Relaxed structures: Cu9Al4 with Ni on 9 of 36 Cu sites

The cell and atoms relaxed within their starting symmetry. The learned potential PET-MAD chose the sites of any additives.

The crystal (Al16Cu27Ni9), relaxed in r2SCAN:
{"group": "R3m", "cell": {"a": 12.089, "c": 14.84}, "sites": [["Al", "3a", 0, 0, 0.8829], ["Al", "9b", 0.0792, 0.1584, 0.0368], ["Al", "9b", 0.0986, 0.5493, 0.3678], ["Al", "9b", 0.1978, 0.0989, 0.2767], ["Al", "18c", 0.0036, 0.3598, 0.1793], ["Cu", "3a", 0, 0, 0.1722], ["Cu", "3a", 0, 0, 0.3878], ["Cu", "3a", 0, 0, 0.6733], ["Cu", "9b", 0.0724, 0.1447, 0.5356], ["Cu", "9b", 0.0978, 0.5489, 0.0474], ["Cu", "9b", 0.1036, 0.5518, 0.8654], ["Cu", "9b", 0.1889, 0.0944, 0.78], ["Cu", "9b", 0.2152, 0.4303, 0.2849], ["Cu", "9b", 0.2175, 0.435, 0.1091], ["Cu", "18c", 0.0094, 0.3616, 0.679], ["Ni", "9b", 0.0997, 0.5499, 0.5479], ["Ni", "9b", 0.2173, 0.4345, 0.7832], ["Ni", "9b", 0.2199, 0.4398, 0.61]]}
